Relaxed structures from a DFT study of HNMe2 adsorbed on β-Si3N4(0001) with 6.0 NH2 and 6.0 NH per nm²

They can include metastable forms and reference structures, such as a clean host or a free molecule. Learned potentials proposed many of the starting structures, and made any amorphous part.

A slab (C2H52N70Si45), relaxed in r2SCAN+rVV10 with the first 60 atoms held:
169
Lattice="13.1581 0 0 -6.5791 11.3953 0 0 0 30" pbc="T T F"
H 10.907 0.976 5
H 6.859 1.361 5
H 1.971 1.461 5
H 4.328 4.775 5
H 0.28 5.159 5
H 8.55 5.26 5
H -2.251 8.573 5
H 6.859 8.957 5
H 1.971 9.058 5
H 4.546 1.866 5.36
H -0.657 2.727 5.36
H 9.268 3.005 5.359
H -2.033 5.664 5.36
H 5.922 6.525 5.36
H 2.689 6.803 5.359
H 4.546 9.463 5.36
H -0.657 10.323 5.36
H -3.89 10.602 5.359
N 8.772 0 6.197
Si 10.487 0.212 6.197
Si 7.731 1.379 6.197
Si 1.52 2.207 6.197
N -0.203 2.392 6.197
N 4.609 2.426 6.197
N 8.752 2.779 6.197
N 2.193 3.798 6.197
Si 3.908 4.011 6.197
Si 1.152 5.177 6.197
Si 8.099 6.006 6.197
N -1.97 6.225 6.197
N 6.376 6.191 6.197
N 2.173 6.577 6.197
N -4.386 7.597 6.197
Si -2.672 7.809 6.197
Si 7.731 8.975 6.197
Si 1.52 9.804 6.197
N -0.203 9.989 6.197
N 4.609 10.023 6.197
N -4.406 10.375 6.197
N 4.386 0 7.649
N 10.985 1.02 7.649
N 1.97 1.372 7.649
N 6.782 1.406 7.649
Si 5.059 1.591 7.649
Si -1.152 2.42 7.649
Si 9.251 3.586 7.649
N -2.193 3.799 7.649
N 4.406 4.818 7.649
N 0.203 5.205 7.649
N 8.549 5.171 7.649
Si -1.52 5.389 7.649
Si 5.427 6.218 7.649
Si 2.672 7.384 7.649
N 4.386 7.597 7.649
N -2.173 8.617 7.649
N 1.97 8.969 7.649
N 6.782 9.003 7.649
Si 5.059 9.188 7.649
Si -1.152 10.017 7.649
Si -3.908 11.183 7.649
N 8.771 0.001 9.132
Si 10.493 0.199 9.102
Si 7.738 1.391 9.102
Si 1.507 2.21 9.099
N -0.218 2.39 9.093
N 4.617 2.412 9.096
N 8.758 2.793 9.095
N 2.195 3.799 9.13
Si 3.915 4 9.103
Si 1.16 5.19 9.101
Si 8.086 6.008 9.102
N -1.962 6.212 9.091
N 6.36 6.191 9.095
N 2.183 6.592 9.096
N -4.386 7.598 9.126
Si -2.665 7.799 9.107
Si 7.738 8.986 9.102
Si 1.504 9.805 9.102
N -0.221 9.988 9.097
N 4.618 10.01 9.096
N -4.399 10.391 9.098
Si -1.168 2.409 10.55
Si -1.505 5.381 10.547
N 10.992 1.001 10.556
N 1.956 1.382 10.556
N 6.794 1.421 10.557
Si 5.075 1.586 10.556
Si 9.243 3.607 10.555
N 10.962 3.796 10.637
N 4.412 4.802 10.557
N 0.217 5.215 10.553
N 8.53 5.178 10.555
Si 5.421 6.208 10.559
Si 2.67 7.404 10.556
N -2.171 8.594 10.564
N 1.956 8.977 10.556
N 6.799 9.02 10.559
Si 5.079 9.186 10.559
Si -1.167 9.995 10.56
Si -3.91 11.2 10.556
N 4.386 -0.001 10.657
N 4.39 7.598 10.652
N -0.164 2.432 11.933
N 4.555 2.454 11.937
N 8.75 2.73 11.937
N -2.01 6.239 11.922
N 6.428 6.215 11.94
N 2.173 6.53 11.938
N -0.15 10.026 11.934
N 4.566 10.051 11.942
N -4.417 10.336 11.944
Si 10.48 0.229 12.021
Si 7.727 1.365 12.017
Si 1.529 2.227 12.004
Si 3.896 4.032 12.02
Si 1.139 5.172 12.019
Si 8.126 6.013 12.023
Si -2.668 7.806 12.048
Si 7.728 8.957 12.023
Si 1.541 9.809 12.019
N 8.775 0.004 12.188
N 2.191 3.807 12.185
N -4.381 7.604 12.172
H 4.164 1.823 12.632
H 9.5 2.7 12.626
H -0.501 3.119 12.607
H -2.384 5.611 12.631
H 2.925 6.49 12.624
H 6.086 6.886 12.626
H 4.151 9.418 12.625
H -0.497 10.685 12.627
H -3.728 10.398 12.686
N 10.92 1.133 13.428
N 6.724 1.31 13.433
N 2.03 1.382 13.446
N 4.34 4.926 13.43
N 0.144 5.104 13.432
N 8.69 5.192 13.43
N 6.737 8.891 13.437
N 2.096 8.978 13.431
H 1.597 0.469 13.534
N -2.127 8.481 13.52
H -1.159 8.77 13.525
H 11.897 1.356 13.554
H 6.087 2.087 13.552
H 8.366 4.258 13.624
H 5.318 5.135 13.566
H -0.516 5.856 13.579
H 1.774 8.031 13.568
H 6.062 9.626 13.585
H -2.682 9.146 14.055
H 10.498 0.807 14.286
H 7.253 1.151 14.281
H 1.821 1.937 14.268
H 3.9 4.616 14.285
H 0.651 4.895 14.281
H 8.774 5.757 14.261
H 7.231 8.649 14.285
H 2.027 9.517 14.283
H 3.462 0.232 14.7
H -0.969 10.822 15.149
N -3.05 10.789 15.27
H -5.096 10.855 15.706
C -1.746 10.714 15.907
C -4.141 10.759 16.227
H -1.628 9.738 16.384
H 4.988 0.093 16.676
H -4.14 9.799 16.75
H 2.499 0.157 16.991

A slab (C2H52N70Si45), relaxed in r2SCAN+rVV10 with the first 60 atoms held:
169
Lattice="13.1581 0 0 -6.5791 11.3953 0 0 0 30" pbc="T T F"
H 10.907 0.976 5
H 6.859 1.361 5
H 1.971 1.461 5
H 4.328 4.775 5
H 0.28 5.159 5
H 8.55 5.26 5
H -2.251 8.573 5
H 6.859 8.957 5
H 1.971 9.058 5
H 4.546 1.866 5.36
H -0.657 2.727 5.36
H 9.268 3.005 5.359
H -2.033 5.664 5.36
H 5.922 6.525 5.36
H 2.689 6.803 5.359
H 4.546 9.463 5.36
H -0.657 10.323 5.36
H -3.89 10.602 5.359
N 8.772 0 6.197
Si 10.487 0.212 6.197
Si 7.731 1.379 6.197
Si 1.52 2.207 6.197
N -0.203 2.392 6.197
N 4.609 2.426 6.197
N 8.752 2.779 6.197
N 2.193 3.798 6.197
Si 3.908 4.011 6.197
Si 1.152 5.177 6.197
Si 8.099 6.006 6.197
N -1.97 6.225 6.197
N 6.376 6.191 6.197
N 2.173 6.577 6.197
N -4.386 7.597 6.197
Si -2.672 7.809 6.197
Si 7.731 8.975 6.197
Si 1.52 9.804 6.197
N -0.203 9.989 6.197
N 4.609 10.023 6.197
N -4.406 10.375 6.197
N 4.386 0 7.649
N 10.985 1.02 7.649
N 1.97 1.372 7.649
N 6.782 1.406 7.649
Si 5.059 1.591 7.649
Si -1.152 2.42 7.649
Si 9.251 3.586 7.649
N -2.193 3.799 7.649
N 4.406 4.818 7.649
N 0.203 5.205 7.649
N 8.549 5.171 7.649
Si -1.52 5.389 7.649
Si 5.427 6.218 7.649
Si 2.672 7.384 7.649
N 4.386 7.597 7.649
N -2.173 8.617 7.649
N 1.97 8.969 7.649
N 6.782 9.003 7.649
Si 5.059 9.188 7.649
Si -1.152 10.017 7.649
Si -3.908 11.183 7.649
N 8.772 0 9.13
Si 10.493 0.2 9.102
Si 7.738 1.39 9.102
Si 1.506 2.208 9.102
N -0.219 2.392 9.095
N 4.618 2.413 9.096
N 8.76 2.793 9.094
N 2.193 3.799 9.131
Si 3.914 3.999 9.103
Si 1.159 5.189 9.102
Si 8.084 6.007 9.101
N -1.962 6.211 9.095
N 6.36 6.19 9.095
N 2.18 6.59 9.095
N -4.386 7.597 9.131
Si -2.665 7.797 9.102
Si 7.738 8.988 9.102
Si 1.506 9.805 9.102
N -0.219 9.989 9.095
N 4.617 10.01 9.095
N -4.398 10.389 9.095
N 4.387 0 10.65
N 10.99 1.001 10.557
N 1.954 1.378 10.556
N 6.796 1.422 10.557
Si 5.076 1.588 10.558
Si -1.163 2.407 10.557
Si 9.245 3.603 10.555
N 4.411 4.801 10.557
N 0.215 5.217 10.557
N 8.53 5.175 10.556
Si -1.504 5.385 10.557
Si 5.414 6.207 10.556
Si 2.666 7.4 10.557
N 4.385 7.597 10.648
N -2.168 8.599 10.556
N 1.952 8.973 10.556
N 6.795 9.017 10.556
Si 5.075 9.183 10.556
Si -1.162 10.005 10.557
Si -3.911 11.2 10.556
N 10.964 3.797 10.65
N -0.155 2.418 11.938
N 4.567 2.453 11.941
N 8.756 2.725 11.94
N 6.421 6.222 11.937
N -2.019 6.25 11.939
N 2.171 6.524 11.939
N -0.156 10.014 11.938
N 4.565 10.047 11.939
N -4.405 10.325 11.939
Si 10.478 0.223 12.02
Si 7.725 1.359 12.018
Si 1.539 2.209 12.02
Si 3.899 4.026 12.021
Si 1.144 5.16 12.02
Si 8.115 6.015 12.014
Si -2.681 7.825 12.02
Si 7.723 8.963 12.02
Si 1.539 9.805 12.02
N 8.774 -0.001 12.177
N 2.195 3.799 12.184
N -4.386 7.601 12.181
H 4.152 1.821 12.624
H 9.543 2.656 12.587
H -0.497 3.092 12.622
H -2.433 5.618 12.623
H 2.926 6.484 12.623
H 6.081 6.899 12.619
H 4.149 9.415 12.622
H -3.65 10.28 12.622
H -0.499 10.688 12.623
N 10.914 1.127 13.424
N 6.737 1.286 13.432
N 2.1 1.378 13.429
N 4.339 4.928 13.429
N 0.142 5.087 13.429
N 8.668 5.178 13.424
N -2.241 8.725 13.429
N 6.724 8.89 13.429
N 2.102 8.98 13.429
H 8.321 4.237 13.539
H 1.786 0.428 13.565
H 11.896 1.318 13.567
H 6.065 2.021 13.594
H 5.318 5.135 13.564
H -0.524 5.834 13.563
H 1.787 8.032 13.58
H -1.261 8.926 13.566
H 6.055 9.634 13.567
H 10.452 0.856 14.283
H 7.218 1.011 14.277
H 2.038 1.915 14.283
H 3.905 4.61 14.284
H 0.641 4.881 14.283
H 8.573 5.71 14.279
H -2.676 8.404 14.282
H 7.22 8.675 14.282
H 2.071 9.525 14.279
H 8.977 2.609 14.701
H 11.155 2.972 15.403
N 9.123 2.582 15.704
H 10.228 4.412 15.851
C 10.331 3.328 16.021
H 7.056 2.611 16.057
H 7.816 4.212 16.199
C 7.96 3.132 16.378
H 10.587 3.173 17.072
H 8.066 2.99 17.456

A slab (C2H52N70Si45), relaxed in r2SCAN+rVV10 with the first 60 atoms held:
169
Lattice="13.1581 0 0 -6.5791 11.3953 0 0 0 30" pbc="T T F"
H 10.907 0.976 5
H 6.859 1.361 5
H 1.971 1.461 5
H 4.328 4.775 5
H 0.28 5.159 5
H 8.55 5.26 5
H -2.251 8.573 5
H 6.859 8.957 5
H 1.971 9.058 5
H 4.546 1.866 5.36
H -0.657 2.727 5.36
H 9.268 3.005 5.359
H -2.033 5.664 5.36
H 5.922 6.525 5.36
H 2.689 6.803 5.359
H 4.546 9.463 5.36
H -0.657 10.323 5.36
H -3.89 10.602 5.359
N 8.772 0 6.197
Si 10.487 0.212 6.197
Si 7.731 1.379 6.197
Si 1.52 2.207 6.197
N -0.203 2.392 6.197
N 4.609 2.426 6.197
N 8.752 2.779 6.197
N 2.193 3.798 6.197
Si 3.908 4.011 6.197
Si 1.152 5.177 6.197
Si 8.099 6.006 6.197
N -1.97 6.225 6.197
N 6.376 6.191 6.197
N 2.173 6.577 6.197
N -4.386 7.597 6.197
Si -2.672 7.809 6.197
Si 7.731 8.975 6.197
Si 1.52 9.804 6.197
N -0.203 9.989 6.197
N 4.609 10.023 6.197
N -4.406 10.375 6.197
N 4.386 0 7.649
N 10.985 1.02 7.649
N 1.97 1.372 7.649
N 6.782 1.406 7.649
Si 5.059 1.591 7.649
Si -1.152 2.42 7.649
Si 9.251 3.586 7.649
N -2.193 3.799 7.649
N 4.406 4.818 7.649
N 0.203 5.205 7.649
N 8.549 5.171 7.649
Si -1.52 5.389 7.649
Si 5.427 6.218 7.649
Si 2.672 7.384 7.649
N 4.386 7.597 7.649
N -2.173 8.617 7.649
N 1.97 8.969 7.649
N 6.782 9.003 7.649
Si 5.059 9.188 7.649
Si -1.152 10.017 7.649
Si -3.908 11.183 7.649
N 8.773 -0.001 9.13
Si 10.493 0.2 9.102
Si 7.738 1.39 9.102
Si 1.506 2.208 9.101
N -0.219 2.392 9.094
N 4.616 2.413 9.095
N 8.759 2.793 9.095
N 2.192 3.798 9.133
Si 3.914 3.999 9.103
Si 1.158 5.189 9.103
Si 8.085 6.007 9.102
N -1.961 6.212 9.095
N 6.36 6.19 9.095
N 2.181 6.59 9.095
N -4.386 7.598 9.131
Si -2.665 7.797 9.102
Si 7.738 8.987 9.102
Si 1.507 9.804 9.102
N -0.218 9.988 9.094
N 4.618 10.01 9.095
N -4.398 10.389 9.095
N 10.99 1.004 10.555
N 1.952 1.374 10.558
N 6.795 1.417 10.556
Si 5.077 1.585 10.555
Si -1.168 2.412 10.553
Si 9.242 3.603 10.556
N 10.961 3.801 10.646
N 4.41 4.801 10.558
N 0.216 5.22 10.558
N 8.53 5.178 10.557
Si -1.505 5.387 10.557
Si 5.415 6.207 10.557
Si 2.669 7.399 10.557
N 4.387 7.598 10.649
N -2.168 8.599 10.557
N 1.953 8.972 10.556
N 6.796 9.019 10.557
Si 5.075 9.185 10.557
Si -1.161 10.003 10.556
Si -3.909 11.196 10.556
N -2.191 11.394 10.65
N -0.162 2.434 11.933
N 4.563 2.452 11.933
N 8.747 2.729 11.938
N 6.422 6.222 11.937
N -2.017 6.251 11.941
N 2.179 6.522 11.94
N -0.156 10.013 11.938
N 4.563 10.052 11.938
N -4.399 10.321 11.94
Si 10.474 0.23 12.017
Si 7.719 1.366 12.023
Si 1.531 2.214 12.011
Si 3.9 4.024 12.024
Si 1.146 5.162 12.021
Si 8.115 6.008 12.021
Si -2.682 7.824 12.02
Si 7.724 8.96 12.02
Si 1.54 9.807 12.018
N 8.771 0.002 12.177
N 2.194 3.797 12.186
N -4.385 7.598 12.185
H 4.21 1.824 12.649
H 9.498 2.691 12.626
H -0.499 3.117 12.611
H -2.439 5.617 12.62
H 2.934 6.476 12.624
H 6.078 6.894 12.623
H 4.144 9.42 12.62
H -3.637 10.263 12.616
H -0.489 10.702 12.612
N 10.914 1.134 13.423
N 6.739 1.267 13.436
N 2.022 1.359 13.447
N 4.347 4.92 13.433
N 0.147 5.092 13.431
N 8.675 5.177 13.429
N -2.239 8.731 13.426
N 6.724 8.895 13.428
N 2.102 8.977 13.426
H 1.698 0.397 13.472
H 5.335 5.113 13.534
H 11.892 1.348 13.555
H 8.35 4.23 13.569
H -0.525 5.836 13.557
H 1.795 8.025 13.564
H -1.256 8.928 13.551
H 6.05 9.636 13.56
H 6.068 1.981 13.681
H 10.48 0.822 14.28
H 7.236 0.962 14.261
H 1.699 1.848 14.275
H 3.983 4.516 14.286
H 0.654 4.906 14.285
H 8.609 5.716 14.281
H -2.662 8.402 14.283
H 7.212 8.677 14.285
H 2.052 9.513 14.281
H 3.779 1.323 14.733
H -1.194 11.152 15.34
N 4.35 1.555 15.544
H 3.074 3.151 15.996
C 4.873 0.327 16.116
C 3.525 2.285 16.487
H -2.485 11.078 16.56
H 5.593 0.562 16.906
H 2.712 1.681 16.928
H 4.139 2.656 17.312

A slab (C2H52N70Si45), relaxed in r2SCAN+rVV10 with the first 60 atoms held:
169
Lattice="13.1581 0 0 -6.5791 11.3953 0 0 0 30" pbc="T T F"
H 10.907 0.976 5
H 6.859 1.361 5
H 1.971 1.461 5
H 4.328 4.775 5
H 0.28 5.159 5
H 8.55 5.26 5
H -2.251 8.573 5
H 6.859 8.957 5
H 1.971 9.058 5
H 4.546 1.866 5.36
H -0.657 2.727 5.36
H 9.268 3.005 5.359
H -2.033 5.664 5.36
H 5.922 6.525 5.36
H 2.689 6.803 5.359
H 4.546 9.463 5.36
H -0.657 10.323 5.36
H -3.89 10.602 5.359
N 8.772 0 6.197
Si 10.487 0.212 6.197
Si 7.731 1.379 6.197
Si 1.52 2.207 6.197
N -0.203 2.392 6.197
N 4.609 2.426 6.197
N 8.752 2.779 6.197
N 2.193 3.798 6.197
Si 3.908 4.011 6.197
Si 1.152 5.177 6.197
Si 8.099 6.006 6.197
N -1.97 6.225 6.197
N 6.376 6.191 6.197
N 2.173 6.577 6.197
N -4.386 7.597 6.197
Si -2.672 7.809 6.197
Si 7.731 8.975 6.197
Si 1.52 9.804 6.197
N -0.203 9.989 6.197
N 4.609 10.023 6.197
N -4.406 10.375 6.197
N 4.386 0 7.649
N 10.985 1.02 7.649
N 1.97 1.372 7.649
N 6.782 1.406 7.649
Si 5.059 1.591 7.649
Si -1.152 2.42 7.649
Si 9.251 3.586 7.649
N -2.193 3.799 7.649
N 4.406 4.818 7.649
N 0.203 5.205 7.649
N 8.549 5.171 7.649
Si -1.52 5.389 7.649
Si 5.427 6.218 7.649
Si 2.672 7.384 7.649
N 4.386 7.597 7.649
N -2.173 8.617 7.649
N 1.97 8.969 7.649
N 6.782 9.003 7.649
Si 5.059 9.188 7.649
Si -1.152 10.017 7.649
Si -3.908 11.183 7.649
N 8.772 0 9.126
Si 10.492 0.201 9.101
Si 7.738 1.39 9.101
Si 1.506 2.208 9.102
N -0.218 2.393 9.095
N 4.616 2.413 9.095
N 8.76 2.792 9.095
N 2.193 3.798 9.131
Si 3.914 3.999 9.102
Si 1.159 5.188 9.102
Si 8.085 6.006 9.102
N -1.962 6.211 9.095
N 6.36 6.19 9.096
N 2.181 6.589 9.095
N -4.386 7.597 9.131
Si -2.665 7.797 9.102
Si 7.738 8.987 9.101
Si 1.506 9.805 9.101
N -0.219 9.989 9.095
N 4.618 10.01 9.095
N -4.399 10.389 9.095
N 10.991 1.004 10.553
N 1.952 1.376 10.558
N 6.794 1.419 10.555
Si 5.075 1.588 10.557
Si -1.163 2.408 10.557
Si 9.246 3.601 10.557
N -2.193 3.798 10.65
N 4.409 4.802 10.557
N 0.216 5.216 10.557
N 8.532 5.174 10.557
Si -1.504 5.384 10.557
Si 5.415 6.207 10.557
Si 2.666 7.4 10.557
N -2.169 8.599 10.556
N 1.953 8.973 10.552
N 6.795 9.015 10.556
Si 5.074 9.184 10.556
Si -1.162 10.004 10.557
Si -3.911 11.199 10.557
N 4.387 0 10.651
N 4.385 7.597 10.651
N -0.16 2.414 11.942
N 4.566 2.454 11.941
N 8.75 2.726 11.94
N -2.015 6.25 11.94
N 6.422 6.218 11.939
N 2.166 6.529 11.941
N -0.157 10.007 11.941
N 4.566 10.052 11.939
N -4.403 10.32 11.939
Si 10.476 0.23 12.017
Si 7.725 1.36 12.015
Si 1.535 2.209 12.02
Si 3.897 4.026 12.02
Si 1.143 5.162 12.02
Si 8.117 6.006 12.019
Si -2.68 7.822 12.019
Si 7.726 8.957 12.015
Si 1.539 9.806 12.014
N 2.192 3.799 12.185
N -4.384 7.595 12.184
N 2.193 11.394 12.159
H 4.154 1.821 12.625
H 9.506 2.674 12.623
H -0.504 3.084 12.628
H -2.434 5.617 12.62
H 2.913 6.5 12.633
H 6.083 6.895 12.621
H 4.135 9.42 12.613
H -3.645 10.272 12.618
H -0.492 10.687 12.623
N 10.883 1.118 13.441
N 6.735 1.276 13.432
N 2.098 1.376 13.429
N 4.338 4.928 13.43
N 0.143 5.09 13.43
N 8.678 5.175 13.428
N -2.242 8.724 13.429
N 6.719 8.891 13.421
N 2.115 9.004 13.433
H 6.044 9.636 13.522
H 1.787 0.423 13.557
H 11.861 1.315 13.602
H 6.079 2.027 13.59
H 8.372 4.221 13.558
H 5.32 5.126 13.558
H -0.524 5.836 13.564
H 1.772 8.08 13.647
H -1.263 8.932 13.559
H 2.158 9.609 14.244
H 10.431 0.726 14.262
H 7.251 1.047 14.271
H 2.026 1.909 14.284
H 3.916 4.586 14.283
H 0.643 4.88 14.283
H 8.606 5.709 14.283
H -2.669 8.392 14.282
H 7.219 8.722 14.283
H 4.316 9.16 15.335
H 5.298 10.615 15.519
C 4.512 10.015 15.984
N 3.31 10.831 16.107
H 10.817 1.256 16.537
H 2.558 10.26 16.474
C 10.09 0.577 16.989
H 4.895 9.654 16.952
H 9.154 1.122 17.11
H 10.468 0.299 17.986
